Relaxed crystal structures

Cs2Li3GaO4 (Ibam), relaxed in HSE06:
{"group": "Ibam", "cell": {"a": 5.021, "b": 9.987, "c": 11.906}, "sites": [["Cs", "8j", 0.2397, 0.1274, 0], ["Li", "4a", 0, 0, 0.25], ["Li", "8g", 0, 0.2403, 0.25], ["Ga", "4b", 0.5, 0, 0.25], ["O", "16k", 0.2325, 0.3825, 0.1767]]}

Cs2LiGaF6 (P-3m1), relaxed in HSE06:
{"group": "P-3m1", "cell": {"a": 6.316, "c": 5.1}, "sites": [["Cs", "2d", "1/3", "2/3", 0.7302], ["Li", "1b", 0, 0, 0.5], ["Ga", "1a", 0, 0, 0], ["F", "6i", 0.1368, 0.8632, 0.2294]]}

Cs2TlGaF6 (Fm-3m), relaxed in HSE06:
{"group": "Fm-3m", "cell": {"a": 9.257}, "sites": [["Cs", "8c", 0.25, 0.25, 0.25], ["Tl", "4b", 0.5, 0.5, 0.5], ["Ga", "4a", 0, 0, 0], ["F", "24e", 0.2062, 0, 0]]}

Cs2TlGaF6 (Fm-3m), relaxed in PBEsol:
{"group": "Fm-3m", "cell": {"a": 9.127}, "sites": [["Cs", "8c", 0.25, 0.25, 0.25], ["Tl", "4b", 0.5, 0.5, 0.5], ["Ga", "4a", 0, 0, 0], ["F", "24e", 0.2095, 0, 0]]}

CsLa2GaO5 (I4/mcm), relaxed in HSE06:
{"group": "I4/mcm", "cell": {"a": 7.039, "c": 11.512}, "sites": [["Cs", "4a", 0, 0, 0.25], ["La", "8h", 0.1843, 0.6843, 0], ["Ga", "4b", 0, 0.5, 0.25], ["O", "4c", 0, 0, 0], ["O", "16l", 0.3694, 0.8694, 0.133]]}

CsTl2GaF6 (F-43m), relaxed in HSE06:
{"group": "F-43m", "cell": {"a": 9.185}, "sites": [["Cs", "4c", 0.25, 0.25, 0.25], ["Tl", "4d", 0.75, 0.75, 0.75], ["Tl", "4b", 0.5, 0.5, 0.5], ["Ga", "4a", 0, 0, 0], ["F", "24f", 0.2074, 0, 0]]}

CsTl2GaF6 (P21/m), relaxed in HSE06:
{"group": "P2_1/m", "cell": {"a": 6.876, "b": 6.293, "c": 9.197, "beta": 97.57}, "sites": [["Cs", "2e", 0.2449, 0.25, 0.0112], ["Tl", "2e", 0.1775, 0.25, 0.5464], ["Tl", "2e", 0.6972, 0.25, 0.7293], ["Ga", "2e", 0.7867, 0.25, 0.2383], ["F", "2e", 0.7934, 0.25, 0.0324], ["F", "2e", 0.7989, 0.25, 0.4485], ["F", "4f", 0.0136, 0.5333, 0.7374], ["F", "4f", 0.4067, 0.5343, 0.7791]]}

CsZnGaF6 (Imma), relaxed in HSE06:
{"group": "Imma", "cell": {"a": 7.369, "b": 7.314, "c": 10.43}, "sites": [["Cs", "4e", 0, 0.25, 0.629], ["Zn", "4a", 0, 0, 0], ["Ga", "4c", 0.25, 0.25, 0.25], ["F", "4e", 0, 0.25, 0.9265], ["F", "4e", 0, 0.25, 0.3067], ["F", "16j", 0.2033, 0.0666, 0.1287]]}

CsHg2GaF6 (I-4), relaxed in HSE06:
{"group": "I-4", "cell": {"a": 6.522, "c": 10.764}, "sites": [["Cs", "2c", 0, 0.5, 0.25], ["Hg", "4e", 0, 0, 0.3854], ["Ga", "2a", 0, 0, 0], ["F", "4e", 0, 0, 0.1939], ["F", "8g", 0.2393, 0.1515, -0.0169]]}

CsTl2GaF6 (Cm), relaxed in HSE06:
{"group": "Cm", "cell": {"a": 10.894, "b": 6.312, "c": 11.925, "beta": 107.36}, "sites": [["Cs", "2a", 0, 0, 0], ["Cs", "2a", 0.4794, 0, 0.4754], ["Tl", "2a", 0.1112, 0, 0.3633], ["Tl", "2a", 0.2346, 0, 0.714], ["Tl", "2a", 0.619, 0, 0.8464], ["Tl", "2a", 0.7299, 0, 0.196], ["Ga", "2a", 0.3716, 0, 0.12], ["Ga", "2a", 0.8718, 0, 0.6172], ["F", "2a", 0.2612, 0, 0.2175], ["F", "2a", 0.4863, 0, 0.027], ["F", "2a", 0.8128, 0, 0.7525], ["F", "2a", 0.9297, 0, 0.4822], ["F", "4b", 0.2509, 0.281, 0.5507], ["F", "4b", 0.2684, 0.2177, 0.0268], ["F", "4b", 0.4753, 0.214, 0.2173], ["F", "4b", 0.4986, 0.2895, 0.6879]]}

CsTl2GaF6 (P-1), relaxed in HSE06:
{"group": "P-1", "cell": {"a": 6.484, "b": 6.512, "c": 9.216, "alpha": 86.39, "beta": 90.05, "gamma": 89.85}, "sites": [["Cs", "2i", 0.9956, 0.503, 0.2516], ["Tl", "2i", 0.4961, 0.9693, 0.2536], ["Tl", "1b", 0, 0, 0.5], ["Tl", "1e", 0.5, 0.5, 0], ["Ga", "1a", 0, 0, 0], ["Ga", "1h", 0.5, 0.5, 0.5], ["F", "2i", 0.0679, -0.0056, 0.2026], ["F", "2i", 0.832, 0.2368, 0.0185], ["F", "2i", 0.2344, 0.1721, 0.9567], ["F", "2i", 0.4701, 0.5518, 0.2936], ["F", "2i", 0.7306, 0.6802, 0.4936], ["F", "2i", 0.3228, 0.728, 0.5271]]}

CsTl2GaF6 (P21/c), relaxed in HSE06:
{"group": "P2_1/n", "cell": {"a": 6.018, "b": 7.174, "c": 9.407, "beta": 89.19}, "sites": [["Cs", "2d", 0, 0, 0.5], ["Tl", "4e", 0.5122, 0.9655, 0.2242], ["Ga", "2a", 0, 0, 0], ["F", "4e", 0.061, 0.0865, 0.1871], ["F", "4e", 0.724, 0.1358, 0.001], ["F", "4e", 0.1579, 0.2064, 0.9212]]}
